Relaxed crystal structures

Si (Cmcm), relaxed in r2SCAN+rVV10:
{"group": "Cmcm", "cell": {"a": 3.822, "b": 10.709, "c": 12.654}, "sites": [["Si", "8f", 0, 0.0288, 0.0908], ["Si", "8f", 0, 0.2427, 0.0551], ["Si", "8f", 0, 0.4286, 0.1573]]}

VIrSi (F-43m), relaxed in r2SCAN+rVV10:
{"group": "F-43m", "cell": {"a": 5.701}, "sites": [["V", "4a", 0, 0, 0], ["Si", "4b", 0.5, 0.5, 0.5], ["Ir", "4c", 0.25, 0.25, 0.25]]}

OsSi (P213), relaxed in r2SCAN+rVV10:
{"group": "P2_13", "cell": {"a": 4.746}, "sites": [["Os", "4a", 0.1247, 0.1247, 0.1247], ["Si", "4a", 0.8361, 0.8361, 0.8361]]}

ReIrSi2 (P21), relaxed in r2SCAN+rVV10:
{"group": "P2_1", "cell": {"a": 4.712, "b": 4.741, "c": 4.863, "beta": 90.96}, "sites": [["Re", "2a", 0.1252, 0.125, 0.8811], ["Ir", "2a", 0.3717, 0.8825, 0.3806], ["Si", "2a", 0.8432, 0.8389, 0.5804], ["Si", "2a", 0.6537, 0.1581, 0.0731]]}

Os4GeSi3 (R3), relaxed in r2SCAN+rVV10:
{"group": "R3", "cell": {"a": 6.732, "c": 8.364}, "sites": [["Os", "3a", 0, 0, 0.126], ["Os", "9b", 0.0841, 0.6707, 0.2904], ["Ge", "3a", 0, 0, 0.8375], ["Si", "9b", 0.6077, 0.7201, 0.0553]]}

WOsSi (F-43m), relaxed in r2SCAN+rVV10:
{"group": "F-43m", "cell": {"a": 5.827}, "sites": [["W", "4a", 0, 0, 0], ["Si", "4b", 0.5, 0.5, 0.5], ["Os", "4c", 0.25, 0.25, 0.25]]}
